Relaxed crystal structures

Y3Sn5Bi2 (Cmmm), relaxed in r2SCAN+rVV10:
{"group": "Cmmm", "cell": {"a": 4.508, "b": 26.729, "c": 4.459}, "sites": [["Y", "2a", 0, 0, 0], ["Y", "4j", 0, 0.3107, 0.5], ["Sn", "2c", 0.5, 0, 0.5], ["Sn", "4i", 0, 0.2129, 0], ["Sn", "4i", 0, 0.4035, 0], ["Bi", "4j", 0, 0.0961, 0.5]]}

Li2SnBi (P4/mmm), relaxed in r2SCAN+rVV10:
{"group": "P4/mmm", "cell": {"a": 4.546, "c": 4.288}, "sites": [["Sn", "1a", 0, 0, 0], ["Bi", "1c", 0.5, 0.5, 0], ["Li", "2e", 0, 0.5, 0.5]]}

Na2SnBi (P4/mmm), relaxed in r2SCAN+rVV10:
{"group": "P4/mmm", "cell": {"a": 4.694, "c": 4.825}, "sites": [["Sn", "1a", 0, 0, 0], ["Bi", "1c", 0.5, 0.5, 0], ["Na", "2e", 0, 0.5, 0.5]]}

Li2SnBi (P4/mmm), relaxed in r2SCAN+rVV10:
{"group": "P4/mmm", "cell": {"a": 3.219, "c": 8.539}, "sites": [["Sn", "1a", 0, 0, 0], ["Bi", "1b", 0, 0, 0.5], ["Li", "2h", 0.5, 0.5, 0.2406]]}

Na2SnBi (P4/mmm), relaxed in r2SCAN+rVV10:
{"group": "P4/mmm", "cell": {"a": 3.301, "c": 9.779}, "sites": [["Sn", "1a", 0, 0, 0], ["Bi", "1b", 0, 0, 0.5], ["Na", "2h", 0.5, 0.5, 0.2474]]}

SrSnBi2 (P4/mmm), relaxed in r2SCAN+rVV10:
{"group": "P4/mmm", "cell": {"a": 5.094, "c": 4.713}, "sites": [["Sr", "1a", 0, 0, 0], ["Sn", "1c", 0.5, 0.5, 0], ["Bi", "2e", 0, 0.5, 0.5]]}

Na3Sn2Bi (P4/mmm), relaxed in r2SCAN+rVV10:
{"group": "P4/mmm", "cell": {"a": 3.271, "c": 14.693}, "sites": [["Bi", "1a", 0, 0, 0], ["Sn", "2g", 0, 0, 0.3341], ["Na", "2h", 0.5, 0.5, 0.1687], ["Na", "1d", 0.5, 0.5, 0.5]]}

K2SnBi (P4/mmm), relaxed in r2SCAN+rVV10:
{"group": "P4/mmm", "cell": {"a": 3.399, "c": 11.177}, "sites": [["Sn", "1a", 0, 0, 0], ["Bi", "1b", 0, 0, 0.5], ["K", "2h", 0.5, 0.5, 0.2533]]}

Na2SnBi (P4/mmm), relaxed in r2SCAN+rVV10:
{"group": "P4/mmm", "cell": {"a": 3.316, "c": 19.386}, "sites": [["Sn", "2g", 0, 0, 0.1237], ["Bi", "2g", 0, 0, 0.3739], ["Na", "1c", 0.5, 0.5, 0], ["Na", "2h", 0.5, 0.5, 0.2482], ["Na", "1d", 0.5, 0.5, 0.5]]}

Na2SnBi (P4/mmm), relaxed in r2SCAN+rVV10:
{"group": "P4/mmm", "cell": {"a": 3.298, "c": 29.388}, "sites": [["Sn", "1a", 0, 0, 0], ["Sn", "2g", 0, 0, 0.1653], ["Bi", "2g", 0, 0, 0.3325], ["Bi", "1b", 0, 0, 0.5], ["Na", "2h", 0.5, 0.5, 0.0829], ["Na", "2h", 0.5, 0.5, 0.2475], ["Na", "2h", 0.5, 0.5, 0.4164]]}

Na2SnBi (P4/mmm), relaxed in PBEsol:
{"group": "P4/mmm", "cell": {"a": 3.302, "c": 19.582}, "sites": [["Sn", "2g", 0, 0, 0.123], ["Bi", "2g", 0, 0, 0.3736], ["Na", "1c", 0.5, 0.5, 0], ["Na", "2h", 0.5, 0.5, 0.2463], ["Na", "1d", 0.5, 0.5, 0.5]]}

Li2SnBi (P4/mmm), relaxed in PBEsol:
{"group": "P4/mmm", "cell": {"a": 4.542, "c": 4.237}, "sites": [["Sn", "1a", 0, 0, 0], ["Bi", "1c", 0.5, 0.5, 0], ["Li", "2e", 0, 0.5, 0.5]]}
